Relaxed point defects in NbBiK2O6 (R-3)

Each is one defect in a periodic cell, named by the atoms that it adds and removes. Nearby atoms may have rearranged, and its site needn't be the most stable one. Unless it was free, the lattice is the bulk crystal's, which may come from another functional.

One O vacancy (Bi6K12Nb6O35, charge +2), loosely relaxed in r2SCAN:
59
Lattice="-8.3487 -4.8201 0 -8.3487 4.8201 0 0 3.2134 -12.0211" pbc="T T T"
Nb -5.861 -0.153 -11.864
O -12.498 5.589 -11.902
Nb -8.262 4.774 -11.826
Nb -11.132 0.047 -11.743
O -12.353 1.208 -10.857
O -8.855 3.204 -10.888
O -6.658 5.189 -10.9
O -9.543 0.546 -10.796
O -6.869 1.117 -10.834
O -14.416 3.128 -10.828
O -3.071 3.211 -10.772
O -9.42 6.098 -10.818
K -5.52 3.184 -9.517
K -8.385 -1.489 -9.403
K -11.13 3.114 -9.44
K -13.965 1.549 -8.57
K -2.718 1.64 -8.488
K -8.338 1.657 -8.535
O -5.001 1.636 -7.288
O -16.172 1.678 -7.254
O -7.161 3.564 -7.31
O -10.058 4.451 -7.273
O -9.989 -1.313 -7.18
O -7.308 -0.313 -7.209
O -10.553 1.637 -7.206
O -12.778 3.469 -7.246
O -4.456 4.473 -7.246
Bi -5.565 -0.005 -6.108
Bi -8.344 4.821 -6.119
Bi -11.131 0.005 -6.032
Bi -5.562 3.207 -5.95
Bi -8.347 -1.608 -5.87
Bi -11.132 3.209 -5.908
O -3.914 -0.255 -4.78
O -6.143 1.56 -4.797
O -9.406 3.543 -4.785
O -6.724 4.497 -4.79
O -12.241 -1.252 -4.728
O -6.611 -1.271 -4.744
O -9.516 -0.335 -4.681
O -0.526 1.537 -4.739
O -11.684 1.581 -4.704
K -13.961 1.538 -3.502
K -8.355 1.595 -3.459
K -2.745 1.64 -3.436
K -5.566 0.075 -2.578
K -8.345 4.742 -2.576
K -11.132 -0.001 -2.469
O -7.202 -2.874 -1.176
O -13.561 0.007 -1.19
O -2.338 0.033 -1.167
O -4.331 1.992 -1.159
O -7.154 2.688 -1.2
O -9.986 -2.051 -1.125
O -7.832 -0.006 -1.118
O -9.841 2.069 -1.141
Nb -5.547 3.152 -0.268
Nb -8.406 -1.583 -0.17
Nb -10.816 3.331 -0.086

One Nb vacancy (Bi6K12Nb5O36, charge -5), loosely relaxed in r2SCAN:
59
Lattice="-8.3487 -4.8201 0 -8.3487 4.8201 0 0 3.2134 -12.0211" pbc="T T T"
Nb -11.114 -0.021 -11.801
Nb -5.548 0.015 -11.794
Nb -8.371 4.823 -11.809
O -12.402 1.156 -10.926
O -14.281 3.132 -10.918
O -3.511 3.069 -10.943
O -12.044 5.09 -10.925
O -6.704 5.346 -10.927
O -9.513 6.321 -10.931
O -9.829 0.146 -10.486
O -6.374 1.024 -10.481
O -8.847 3.615 -10.495
K -8.165 -1.56 -9.688
K -11.171 3.041 -9.737
K -5.719 3.329 -9.726
K -8.358 1.61 -8.956
K -13.911 1.58 -8.819
K -2.796 1.638 -8.845
O -10.505 1.63 -7.301
O -12.832 3.449 -7.301
O -7.244 3.454 -7.253
O -4.512 4.538 -7.251
O -10.093 4.567 -7.29
O -10.029 -1.431 -7.17
O -7.351 -0.257 -7.198
O -4.933 1.649 -7.248
O -16.038 1.669 -7.203
Bi -11.114 0.007 -6.099
Bi -5.573 -0.006 -6.114
Bi -8.367 4.827 -6.111
Bi -11.135 3.214 -6.033
Bi -5.568 3.212 -5.965
Bi -8.348 -1.609 -5.884
O -3.89 -0.259 -4.867
O -11.738 1.59 -4.854
O -9.422 3.499 -4.861
O -6.561 -1.389 -4.803
O -12.199 -1.264 -4.788
O -9.422 -0.169 -4.789
O -6.148 1.553 -4.796
O -0.688 1.558 -4.789
O -6.716 4.548 -4.805
K -13.726 1.357 -3.231
K -3.089 1.567 -3.234
K -8.231 1.898 -3.229
K -5.863 -0.389 -2.192
K -10.642 -0.073 -2.184
K -8.531 5.294 -2.178
O -10.255 -2.286 -1.152
O -4.337 -2.136 -1.199
O -13.081 -0.118 -1.188
O -2.455 0.002 -1.202
O -7.966 0.396 -1.155
O -4.701 1.754 -1.206
O -9.899 2.122 -1.198
O -7.27 3.203 -1.192
O -6.8 -2.908 -1.15
Nb -5.567 3.21 -0.353
Nb -11.131 3.215 -0.159

One Nb vacancy (Bi6K12Nb5O36, charge -3, atomic moments summing to 1.6 μB), loosely relaxed in r2SCAN:
59
Lattice="-8.3487 -4.8201 0 -8.3487 4.8201 0 0 3.2134 -12.0211" pbc="T T T"
Nb -11.067 0.012 -11.813
Nb -5.484 -0.018 -11.73
Nb -8.397 4.919 -11.74
O -12.394 1.227 -10.99
O -3.514 3.06 -11
O -14.314 3.132 -10.915
O -12.08 5.073 -10.904
O -6.708 5.378 -10.89
O -9.531 6.277 -10.885
O -6.482 1.025 -10.607
O -8.758 3.501 -10.638
O -9.881 0.174 -10.425
K -11.084 3.022 -9.7
K -5.716 3.307 -9.717
K -8.199 -1.54 -9.627
K -8.348 1.603 -8.883
K -13.865 1.6 -8.785
K -2.82 1.665 -8.809
O -10.51 1.643 -7.267
O -12.814 3.468 -7.269
O -10.085 4.555 -7.277
O -10.024 -1.405 -7.187
O -7.328 -0.261 -7.212
O -16.04 1.668 -7.225
O -4.948 1.66 -7.227
O -7.238 3.448 -7.238
O -4.52 4.537 -7.231
Bi -11.122 0.006 -6.09
Bi -5.574 0.003 -6.096
Bi -8.349 4.832 -6.115
Bi -11.132 3.222 -5.99
Bi -8.343 -1.604 -5.91
Bi -5.573 3.221 -5.929
O -12.197 -1.27 -4.769
O -6.593 -1.34 -4.787
O -3.914 -0.275 -4.815
O -9.454 -0.228 -4.779
O -11.686 1.585 -4.803
O -6.166 1.56 -4.777
O -0.623 1.563 -4.788
O -9.426 3.553 -4.821
O -6.712 4.562 -4.785
K -13.79 1.522 -3.342
K -2.885 1.573 -3.294
K -8.38 1.741 -3.322
K -5.72 -0.204 -2.266
K -8.384 5.093 -2.232
K -10.87 -0.112 -2.15
O -13.414 -0.026 -1.267
O -4.556 1.892 -1.279
O -6.86 -2.768 -1.158
O -4.374 -2.131 -1.196
O -2.357 -0.012 -1.223
O -7.995 0.278 -1.159
O -7.263 2.861 -1.233
O -10.12 -2.28 -1.103
O -9.92 2.064 -1.148
Nb -5.566 3.183 -0.351
Nb -11.16 3.248 -0.212

One Nb vacancy (Bi6K12Nb5O36, charge -1), loosely relaxed in r2SCAN:
59
Lattice="-8.3487 -4.8201 0 -8.3487 4.8201 0 0 3.2134 -12.0211" pbc="T T T"
Nb -10.965 0.047 -11.867
Nb -8.419 5.183 -11.86
Nb -13.663 4.597 -11.845
O -6.597 1.226 -11.371
O -3.585 3.095 -11.089
O -12.307 1.27 -11.001
O -8.633 3.386 -10.914
O -6.71 5.428 -10.864
O -14.257 3.182 -10.789
O -12.144 5.153 -10.845
O -9.627 6.231 -10.811
O -9.684 0.087 -10.587
K -5.805 3.219 -9.767
K -10.985 3.125 -9.661
K -8.188 -1.685 -9.457
K -8.286 1.498 -8.869
K -13.788 1.544 -8.688
K -2.891 1.773 -8.718
O -10.503 1.623 -7.355
O -10.053 4.567 -7.35
O -5.039 1.613 -7.276
O -12.815 3.483 -7.304
O -7.223 3.475 -7.3
O -4.437 4.424 -7.324
O -9.949 -1.403 -7.182
O -7.31 -0.282 -7.153
O -15.974 1.684 -7.165
Bi -11.091 -0.006 -6.128
Bi -11.114 3.216 -6.078
Bi -8.338 4.833 -6.134
Bi -5.555 -0.021 -6.049
Bi -5.557 3.213 -5.984
Bi -8.324 -1.611 -5.838
O -11.682 1.584 -4.888
O -9.413 3.515 -4.902
O -12.196 -1.238 -4.8
O -3.869 -0.324 -4.845
O -9.441 -0.198 -4.763
O -0.639 1.54 -4.764
O -6.072 1.575 -4.755
O -6.706 4.531 -4.811
O -6.603 -1.309 -4.677
K -13.752 1.489 -3.442
K -8.288 1.828 -3.404
K -3.051 1.54 -3.338
K -10.934 0.004 -2.366
K -8.31 5.369 -2.232
K -6.122 -0.379 -1.923
O -12.652 2.625 -1.272
O -10.268 -2.176 -1.212
O -13.417 -0.069 -1.221
O -2.224 0.009 -1.185
O -4.722 1.744 -1.21
O -9.877 2.094 -1.176
O -7.313 2.972 -1.166
O -7.035 -2.657 -0.619
O -8.217 0.039 -0.333
Nb -2.85 -1.496 -0.222
Nb -5.507 3.082 -0.23

One Nb vacancy (Bi6K12Nb5O36, charge -4, atomic moments summing to 0.8 μB), loosely relaxed in r2SCAN:
59
Lattice="-8.3487 -4.8201 0 -8.3487 4.8201 0 0 3.2134 -12.0211" pbc="T T T"
Nb -11.086 0.004 -11.811
Nb -5.524 0.005 -11.778
Nb -8.365 4.848 -11.796
O -12.394 1.202 -10.962
O -3.495 3.073 -10.962
O -14.323 3.133 -10.945
O -12.068 5.094 -10.917
O -6.686 5.334 -10.94
O -9.529 6.256 -10.902
O -9.835 0.176 -10.468
O -6.421 1.012 -10.513
O -8.759 3.556 -10.527
K -8.194 -1.566 -9.651
K -11.126 3.038 -9.714
K -5.712 3.318 -9.696
K -8.352 1.583 -8.886
K -13.901 1.588 -8.813
K -2.813 1.65 -8.818
O -10.507 1.633 -7.287
O -12.827 3.451 -7.295
O -10.09 4.56 -7.286
O -10.026 -1.42 -7.178
O -7.341 -0.264 -7.202
O -16.04 1.668 -7.207
O -4.947 1.652 -7.236
O -7.247 3.447 -7.243
O -4.518 4.539 -7.242
Bi -11.116 0.003 -6.094
Bi -5.574 -0.015 -6.105
Bi -8.362 4.828 -6.107
Bi -11.14 3.216 -6.023
Bi -8.348 -1.604 -5.891
Bi -5.575 3.219 -5.949
O -3.899 -0.269 -4.851
O -6.575 -1.381 -4.792
O -12.199 -1.266 -4.779
O -9.427 -0.177 -4.789
O -6.145 1.549 -4.788
O -11.722 1.586 -4.84
O -0.678 1.562 -4.79
O -9.433 3.522 -4.847
O -6.723 4.55 -4.788
K -13.756 1.422 -3.29
K -3.028 1.559 -3.263
K -8.273 1.848 -3.284
K -5.831 -0.341 -2.216
K -10.721 -0.081 -2.196
K -8.485 5.271 -2.186
O -10.203 -2.291 -1.151
O -4.33 -2.147 -1.205
O -13.193 -0.073 -1.228
O -2.419 -0.003 -1.199
O -8.033 0.335 -1.151
O -4.658 1.787 -1.231
O -9.884 2.108 -1.185
O -7.278 3.104 -1.208
O -6.801 -2.78 -1.144
Nb -5.561 3.201 -0.366
Nb -11.133 3.226 -0.169

One Nb vacancy (Bi6K12Nb5O36, charge -2, atomic moments summing to 0.8 μB), loosely relaxed in r2SCAN:
59
Lattice="-8.3487 -4.8201 0 -8.3487 4.8201 0 0 3.2134 -12.0211" pbc="T T T"
Nb -5.485 -0.008 -11.738
Nb -2.828 4.758 -11.736
Nb -8.383 4.889 -11.742
O -12.435 1.133 -10.873
O -14.262 3.129 -10.878
O -3.464 3.082 -10.914
O -12.066 5.103 -10.913
O -6.715 5.369 -10.88
O -9.517 6.274 -10.91
O -9.755 0.277 -10.652
O -6.487 1.062 -10.662
O -8.801 3.484 -10.666
K -11.127 3.034 -9.655
K -8.207 -1.522 -9.636
K -5.713 3.301 -9.639
K -8.339 1.615 -8.864
K -2.794 1.605 -8.761
K -13.917 1.604 -8.714
O -10.507 1.641 -7.26
O -12.801 3.471 -7.263
O -10.081 4.528 -7.257
O -10.018 -1.386 -7.221
O -7.322 -0.27 -7.225
O -16.078 1.655 -7.229
O -4.956 1.658 -7.235
O -7.242 3.445 -7.219
O -4.522 4.527 -7.234
Bi -11.123 -0.001 -6.098
Bi -5.571 0.002 -6.097
Bi -8.356 4.826 -6.09
Bi -11.134 3.211 -5.966
Bi -8.35 -1.606 -5.919
Bi -5.568 3.213 -5.922
O -12.192 -1.271 -4.77
O -6.609 -1.321 -4.789
O -3.926 -0.295 -4.797
O -9.466 -0.242 -4.783
O -11.698 1.568 -4.795
O -6.128 1.556 -4.759
O -0.613 1.567 -4.777
O -9.437 3.556 -4.782
O -6.714 4.546 -4.772
K -13.846 1.56 -3.364
K -2.854 1.566 -3.368
K -8.344 1.685 -3.37
K -5.644 -0.129 -2.286
K -10.991 0.007 -2.292
K -8.415 4.949 -2.281
O -4.395 2.02 -1.251
O -7.182 2.794 -1.252
O -6.914 -2.86 -1.161
O -10.174 -2.201 -1.166
O -4.365 -2.119 -1.185
O -13.462 0.002 -1.247
O -2.42 0.028 -1.177
O -7.976 0.265 -1.171
O -9.892 2.1 -1.189
Nb -5.566 3.212 -0.302
Nb -11.128 3.215 -0.218

One Bi vacancy (Bi5K12Nb6O36, charge -5), loosely relaxed in r2SCAN:
59
Lattice="-8.3487 -4.8201 0 -8.3487 4.8201 0 0 3.2134 -12.0211" pbc="T T T"
Nb -11.135 -0.005 -11.79
Nb -5.569 0.003 -11.763
Nb -8.345 4.818 -11.767
O -9.495 0.425 -10.89
O -12.335 1.19 -10.885
O -6.762 1.215 -10.86
O -14.387 3.181 -10.871
O -8.876 3.188 -10.908
O -3.227 3.182 -10.881
O -12.265 5.248 -10.87
O -6.676 5.176 -10.895
O -9.489 6.089 -10.899
K -8.324 -1.447 -9.373
K -5.448 3.109 -9.38
K -11.285 3.157 -9.397
K -14.109 1.454 -8.481
K -2.549 1.51 -8.476
K -8.388 1.861 -8.48
O -10.102 4.303 -7.366
O -10.002 -1.303 -7.314
O -7.355 -0.191 -7.257
O -10.591 1.615 -7.338
O -4.846 1.646 -7.27
O -16.236 1.783 -7.334
O -12.85 3.382 -7.273
O -7.042 3.54 -7.342
O -4.473 4.481 -7.324
Bi -11.137 -0.006 -6.181
Bi -5.566 0.01 -6.21
Bi -8.37 -1.742 -5.881
Bi -10.993 3.254 -5.903
Bi -5.679 3.303 -5.892
O -9.438 -0.098 -4.92
O -11.906 1.524 -4.934
O -3.728 3.402 -4.918
O -6.607 -1.206 -4.825
O -3.977 -0.298 -4.844
O -6.084 1.518 -4.819
O -9.812 3.402 -4.276
O -6.4 4.257 -4.265
O -8.818 -2.839 -4.25
K -2.778 1.472 -3.53
K -14.042 1.679 -3.509
K -8.225 1.665 -3.515
K -11.144 0.004 -2.787
K -8.357 4.81 -2.799
K -5.548 0.001 -2.687
O -4.396 1.978 -1.166
O -7.174 -2.853 -1.12
O -10.026 -1.977 -1.141
O -4.452 -1.992 -1.131
O -13.38 0.035 -1.107
O -7.831 0.02 -1.137
O -2.307 0.024 -1.146
O -9.979 1.936 -1.123
O -7.226 2.824 -1.124
Nb -8.361 -1.61 -0.266
Nb -11.122 3.209 -0.261
Nb -5.563 3.215 -0.262

One Bi vacancy (Bi5K12Nb6O36, charge -4, atomic moments summing to 0.8 μB), loosely relaxed in r2SCAN:
59
Lattice="-8.3487 -4.8201 0 -8.3487 4.8201 0 0 3.2134 -12.0211" pbc="T T T"
Nb -11.123 -0.008 -11.768
Nb -8.348 4.823 -11.776
Nb -5.575 0.003 -11.749
O -9.486 0.431 -10.858
O -12.349 1.169 -10.857
O -6.74 1.244 -10.854
O -14.405 3.187 -10.864
O -8.812 3.183 -10.888
O -12.264 5.239 -10.859
O -6.707 5.239 -10.87
O -9.53 6.028 -10.859
O -3.204 3.174 -10.84
K -11.137 3.143 -9.478
K -5.49 3.287 -9.491
K -8.409 -1.615 -9.368
K -13.973 1.589 -8.482
K -8.298 1.809 -8.46
K -2.79 1.389 -8.398
O -10.576 1.579 -7.383
O -5.219 1.79 -7.383
O -12.748 3.592 -7.424
O -9.94 4.251 -7.378
O -7.401 -0.334 -7.298
O -7.114 3.692 -7.317
O -4.505 4.476 -7.269
O -10.032 -1.485 -7.242
O -16.117 1.624 -7.241
Bi -5.619 0.02 -6.281
Bi -11.084 -0.025 -6.193
Bi -10.978 3.288 -5.95
Bi -8.344 -1.835 -5.861
Bi -5.65 3.33 -5.827
O -3.936 -0.117 -5.021
O -11.924 1.545 -5.014
O -6.531 -1.254 -4.882
O -9.394 -0.124 -4.941
O -6.187 1.522 -4.891
O -3.711 3.396 -4.899
O -6.457 4.244 -4.253
O -8.733 -2.846 -4.172
O -9.912 3.443 -4.245
K -2.711 1.457 -3.491
K -14.049 1.652 -3.479
K -8.275 1.711 -3.506
K -11.119 0.03 -2.768
K -5.53 0.017 -2.733
K -8.374 4.783 -2.724
O -7.175 -2.864 -1.103
O -10.025 -1.981 -1.114
O -4.449 -1.987 -1.122
O -13.375 0.029 -1.098
O -7.839 0.019 -1.15
O -2.305 0.03 -1.113
O -9.966 1.963 -1.126
O -4.39 1.969 -1.148
O -7.215 2.81 -1.131
Nb -8.349 -1.605 -0.249
Nb -11.13 3.206 -0.229
Nb -5.557 3.212 -0.248

One interstitial O atom (Bi6K12Nb6O37, charge -2), loosely relaxed in r2SCAN:
61
Lattice="-8.3487 -4.8201 0 -8.3487 4.8201 0 0 3.2134 -12.0211" pbc="T T T"
Nb -5.561 -0.055 -11.787
Nb -11.226 0.101 -11.825
Nb -8.341 4.859 -11.828
O -9.568 0.544 -10.861
O -6.843 1.051 -10.818
O -3.098 3.144 -10.796
O -8.68 3.188 -10.849
O -12.323 5.317 -10.8
O -9.598 5.958 -10.803
O -14.181 3.188 -10.689
O -6.849 5.418 -10.746
O -12.7 0.52 -10.559
K -8.37 -1.586 -9.684
K -11.211 3.112 -9.726
K -5.585 3.183 -9.682
K -8.386 1.627 -8.674
K -13.981 1.567 -8.572
K -2.801 1.568 -8.642
O -10.056 -1.38 -7.184
O -7.345 -0.328 -7.224
O -10.572 1.609 -7.212
O -5.006 1.636 -7.221
O -12.808 3.46 -7.242
O -7.25 3.457 -7.189
O -10.09 4.467 -7.228
O -4.55 4.493 -7.168
O -7.825 6.444 -7.214
Bi -5.602 -0.028 -6.093
Bi -11.166 -0.026 -6.029
Bi -8.389 4.799 -6.041
Bi -8.388 -1.634 -5.899
Bi -11.163 3.189 -5.925
Bi -5.598 3.181 -5.883
O -6.629 -1.364 -4.792
O -3.952 -0.288 -4.783
O -6.203 1.514 -4.761
O -12.226 -1.319 -4.714
O -9.489 -0.267 -4.745
O -0.632 1.543 -4.733
O -11.745 1.554 -4.742
O -9.459 3.512 -4.742
O -6.74 4.517 -4.729
K -2.853 1.544 -3.303
K -13.91 1.551 -3.318
K -8.371 1.636 -3.306
K -5.677 -0.145 -2.394
K -11.166 0.009 -2.226
K -8.285 4.827 -2.245
O -9.812 -2.225 -1.311
O -7.056 -2.658 -1.188
O -8.017 0.043 -1.191
O -9.885 2.143 -1.157
O -4.367 -2.115 -1.136
O -13.813 0.034 -1.141
O -2.377 0.065 -1.117
O -4.521 1.774 -1.14
O -7.138 2.678 -1.11
Nb -8.378 -1.615 -0.228
Nb -2.787 -1.551 -0.129
Nb -13.776 -1.674 -0.044
O -11.76 -1.114 0.001

One interstitial O atom (Bi6K12Nb6O37, charge -1, atomic moments summing to 0.9 μB), loosely relaxed in r2SCAN:
61
Lattice="-8.3487 -4.8201 0 -8.3487 4.8201 0 0 3.2134 -12.0211" pbc="T T T"
Nb -11.156 0.029 -11.853
Nb -5.569 -0.053 -11.788
O -11.744 2.069 -11.834
Nb -8.356 4.828 -11.811
O -9.532 0.476 -10.876
O -6.818 1.082 -10.832
O -8.692 3.168 -10.843
O -3.159 3.159 -10.837
O -12.323 5.31 -10.815
O -6.804 5.359 -10.779
O -9.599 5.953 -10.812
O -14.228 3.168 -10.744
O -12.589 0.711 -10.569
K -8.365 -1.61 -9.622
K -11.16 3.198 -9.582
K -5.581 3.209 -9.634
K -8.383 1.601 -8.651
K -2.808 1.599 -8.625
K -13.994 1.6 -8.548
O -10.047 -1.355 -7.198
O -7.337 -0.339 -7.229
O -10.573 1.625 -7.205
O -5.018 1.636 -7.228
O -12.806 3.47 -7.224
O -7.253 3.466 -7.212
O -10.108 4.482 -7.216
O -4.545 4.491 -7.191
O -7.844 6.452 -7.224
Bi -5.609 -0.02 -6.082
Bi -8.389 4.801 -6.053
Bi -11.168 -0.015 -6.037
Bi -8.391 -1.627 -5.895
Bi -11.164 3.191 -5.901
Bi -5.606 3.188 -5.896
O -6.646 -1.339 -4.774
O -3.967 -0.298 -4.76
O -6.196 1.529 -4.754
O -12.237 -1.306 -4.725
O -9.511 -0.285 -4.734
O -0.618 1.543 -4.734
O -11.738 1.55 -4.726
O -9.454 3.525 -4.735
O -6.741 4.524 -4.743
K -13.926 1.56 -3.353
K -8.383 1.615 -3.333
K -2.842 1.552 -3.349
K -5.658 -0.123 -2.412
K -11.188 -0.018 -2.26
K -8.291 4.818 -2.327
O -9.861 -2.211 -1.282
O -7.074 -2.694 -1.185
O -4.368 -2.141 -1.154
O -13.762 0.004 -1.166
O -8.013 0.028 -1.181
O -2.361 0.033 -1.137
O -4.488 1.82 -1.113
O -9.908 2.077 -1.146
O -7.169 2.684 -1.12
Nb -8.364 -1.627 -0.229
Nb -11.143 3.226 -0.157
Nb -5.505 3.152 -0.098

One interstitial Nb atom (Bi6K12Nb7O36, charge +5), loosely relaxed in r2SCAN:
61
Lattice="-8.3487 -4.8201 0 -8.3487 4.8201 0 0 3.2134 -12.0211" pbc="T T T"
Nb -8.36 4.821 -11.958
Nb -11.128 -0.005 -11.806
Nb -5.564 -0.006 -11.667
O -9.577 0.613 -10.777
O -12.423 1.048 -10.777
O -3.029 3.171 -10.777
O -3.99 0.566 -10.73
O -6.848 1.082 -10.742
O -14.216 3.164 -10.738
O -9.51 5.75 -10.463
O -8.581 3.35 -10.439
O -6.953 5.354 -10.436
K -8.378 -1.438 -9.674
K -11.265 3.114 -9.676
K -5.394 3.127 -9.682
Nb -8.317 4.81 -9.089
K -8.302 1.439 -8.448
K -2.937 1.642 -8.439
K -13.787 1.727 -8.444
O -7.209 3.792 -7.727
O -9.817 4.345 -7.68
O -8.027 6.327 -7.7
O -7.138 -0.584 -7.4
O -5.288 1.654 -7.406
O -12.628 3.748 -7.408
O -9.951 -1.253 -7.312
O -10.637 1.649 -7.328
O -4.456 4.419 -7.322
Bi -8.36 4.83 -6.16
Bi -11.13 0.008 -6.106
Bi -5.562 0 -6.14
Bi -8.352 -1.528 -6.006
Bi -11.191 3.174 -6.022
Bi -5.482 3.174 -6.008
O -0.594 1.583 -4.978
O -9.411 3.51 -4.986
O -6.679 4.557 -5.01
O -6.602 -1.347 -4.859
O -3.862 -0.212 -4.883
O -6.207 1.579 -4.858
O -12.171 -1.322 -4.819
O -9.449 -0.226 -4.825
O -11.754 1.578 -4.82
K -13.923 1.558 -3.357
K -8.376 1.646 -3.439
K -2.746 1.611 -3.406
K -11.093 -0.059 -2.486
K -5.522 0.038 -2.503
K -8.425 4.818 -2.446
O -7.18 -2.915 -1.057
O -9.912 -2.176 -1.143
O -4.48 -1.988 -1.053
O -13.374 0.042 -1.055
O -2.461 0.012 -1.134
O -4.31 2.111 -1.134
O -9.932 2.063 -0.962
O -7.958 -0.001 -0.937
O -7.164 2.756 -0.932
Nb -8.334 -1.764 -0.115
Nb -2.913 -1.554 -0.107
Nb -13.784 -1.528 -0.11

One interstitial Nb atom (Bi6K12Nb7O36, charge +4, atomic moments summing to 0.9 μB), loosely relaxed in r2SCAN:
61
Lattice="-8.3487 -4.8201 0 -8.3487 4.8201 0 0 3.2134 -12.0211" pbc="T T T"
Nb -8.366 4.823 -11.915
Nb -11.132 -0.003 -11.779
Nb -5.566 0.003 -11.675
O -9.596 0.65 -10.753
O -12.453 1.017 -10.754
O -3.997 0.56 -10.716
O -6.841 1.099 -10.739
O -14.233 3.173 -10.741
O -2.995 3.174 -10.746
O -9.555 5.768 -10.557
O -8.599 3.341 -10.521
O -6.969 5.371 -10.502
K -8.412 -1.445 -9.733
K -11.251 3.093 -9.734
K -5.387 3.166 -9.73
Nb -8.328 4.808 -8.979
K -8.275 1.464 -8.474
K -2.929 1.61 -8.456
K -13.827 1.729 -8.471
O -7.142 3.827 -7.833
O -9.806 4.266 -7.775
O -8.1 6.357 -7.807
O -7.145 -0.59 -7.428
O -5.285 1.665 -7.417
O -12.622 3.74 -7.443
O -9.964 -1.274 -7.316
O -10.613 1.644 -7.344
O -4.478 4.442 -7.304
Bi -5.56 -0.01 -6.171
Bi -11.125 0.012 -6.123
Bi -8.357 -1.507 -6.009
Bi -11.198 3.162 -6.041
Bi -5.45 3.158 -5.981
Bi -8.339 4.83 -5.998
O -8.911 -3.136 -4.863
O -6.582 -1.362 -4.893
O -3.866 -0.206 -4.917
O -9.413 -0.128 -4.878
O -6.2 1.546 -4.87
O -11.851 1.562 -4.881
O -3.733 3.424 -4.857
O -9.517 3.494 -4.875
O -6.598 4.462 -4.857
K -2.748 1.559 -3.356
K -8.33 1.659 -3.387
K -13.94 1.586 -3.316
K -11.093 -0.05 -2.478
K -5.525 0.02 -2.458
K -8.409 4.81 -2.341
O -9.921 -2.162 -1.118
O -2.447 0.011 -1.096
O -4.318 2.097 -1.111
O -7.177 -2.861 -1.046
O -4.442 -2.016 -1.036
O -13.403 0.028 -1.047
O -7.985 0.005 -0.996
O -9.918 2.088 -1.021
O -7.15 2.733 -0.982
Nb -8.343 -1.699 -0.094
Nb -13.83 -1.552 -0.094
Nb -2.858 -1.581 -0.072

One interstitial Bi atom (Bi7K12Nb6O36, charge +5), loosely relaxed in r2SCAN:
61
Lattice="-8.3487 -4.8201 0 -8.3487 4.8201 0 0 3.2134 -12.0211" pbc="T T T"
Nb -11.13 0 -11.793
Nb -5.566 -0.002 -11.642
O -9.576 0.598 -10.757
O -12.417 1.06 -10.76
O -3.057 3.177 -10.761
O -6.845 1.091 -10.716
O -14.232 3.168 -10.719
O -12.332 5.375 -10.711
O -8.624 3.325 -10.573
O -6.914 5.33 -10.574
O -9.511 5.807 -10.579
K -8.376 -1.439 -9.656
K -11.259 3.113 -9.66
K -5.42 3.146 -9.664
Bi -8.35 4.822 -9.044
K -8.309 1.428 -8.459
K -13.772 1.73 -8.461
K -2.965 1.672 -8.453
O -7.249 3.705 -7.531
O -9.867 4.428 -7.529
O -7.929 6.334 -7.537
O -7.159 -0.568 -7.374
O -5.277 1.663 -7.385
O -12.627 3.726 -7.379
O -9.951 -1.282 -7.281
O -10.609 1.665 -7.286
O -4.479 4.435 -7.295
Bi -11.135 0.004 -6.098
Bi -5.565 0.004 -6.137
Bi -8.348 -1.524 -5.961
Bi -11.208 3.165 -5.963
Bi -5.486 3.171 -5.969
Bi -8.347 4.827 -6.021
O -3.884 -0.213 -4.856
O -0.55 1.61 -4.865
O -9.468 3.544 -4.871
O -6.675 4.494 -4.869
O -6.592 -1.34 -4.842
O -9.455 -0.203 -4.815
O -11.795 1.553 -4.805
O -6.193 1.565 -4.836
O -3.797 3.476 -4.816
K -2.752 1.596 -3.375
K -8.355 1.651 -3.441
K -13.945 1.575 -3.309
K -11.094 -0.066 -2.474
K -5.515 0.054 -2.484
K -8.434 4.818 -2.382
O -9.909 -2.183 -1.122
O -2.481 0.023 -1.115
O -4.297 2.127 -1.117
O -7.18 -2.907 -1.022
O -4.495 -1.977 -1.026
O -7.981 -0.02 -1.003
O -13.369 0.052 -1.025
O -9.935 2.11 -1.004
O -7.124 2.738 -1
Nb -8.342 -1.75 -0.088
Nb -13.787 -1.526 -0.09
Nb -2.92 -1.548 -0.087
Nb -8.348 1.604 -0.021

One interstitial Bi atom (Bi7K12Nb6O36, charge +4, atomic moments summing to 0.9 μB), loosely relaxed in r2SCAN:
61
Lattice="-8.3487 -4.8201 0 -8.3487 4.8201 0 0 3.2134 -12.0211" pbc="T T T"
Nb -11.133 0 -11.781
Nb -5.568 0 -11.662
O -9.571 0.594 -10.758
O -12.418 1.067 -10.759
O -3.061 3.175 -10.759
O -6.835 1.107 -10.726
O -14.251 3.172 -10.729
O -8.644 3.296 -10.699
O -6.881 5.329 -10.699
O -12.327 5.363 -10.721
O -9.529 5.836 -10.703
K -5.418 3.153 -9.654
K -8.382 -1.442 -9.646
K -11.257 3.111 -9.65
Bi -8.348 4.824 -9.042
K -8.302 1.452 -8.475
K -13.795 1.726 -8.474
K -2.946 1.654 -8.469
O -7.182 -0.524 -7.364
O -5.228 1.663 -7.371
O -12.65 3.686 -7.365
O -7.252 3.655 -7.383
O -9.904 4.451 -7.382
O -7.884 6.356 -7.387
O -9.955 -1.297 -7.285
O -10.59 1.666 -7.289
O -4.49 4.45 -7.295
Bi -11.132 0.005 -6.113
Bi -5.567 0.001 -6.137
Bi -8.339 -1.558 -5.965
Bi -11.178 3.184 -5.966
Bi -5.522 3.188 -5.97
Bi -8.344 4.825 -5.931
O -3.889 -0.22 -4.854
O -8.89 -3.197 -4.778
O -6.59 -1.336 -4.839
O -9.461 -0.226 -4.826
O -11.781 1.557 -4.817
O -6.183 1.561 -4.836
O -9.486 3.55 -4.779
O -3.806 3.481 -4.831
O -6.668 4.483 -4.777
K -8.346 1.622 -3.465
K -2.774 1.598 -3.37
K -13.928 1.594 -3.312
K -11.116 -0.058 -2.487
K -5.517 0.031 -2.486
K -8.414 4.832 -2.366
O -9.929 -2.152 -1.109
O -7.987 -0.017 -1.097
O -2.454 0.026 -1.103
O -9.935 2.107 -1.099
O -4.314 2.1 -1.106
O -7.125 2.731 -1.093
O -7.17 -2.858 -1.032
O -4.458 -2.006 -1.033
O -13.411 0.036 -1.031
Nb -8.349 -1.704 -0.094
Nb -13.826 -1.558 -0.095
Nb -2.873 -1.563 -0.091
Nb -8.35 1.605 -0.079
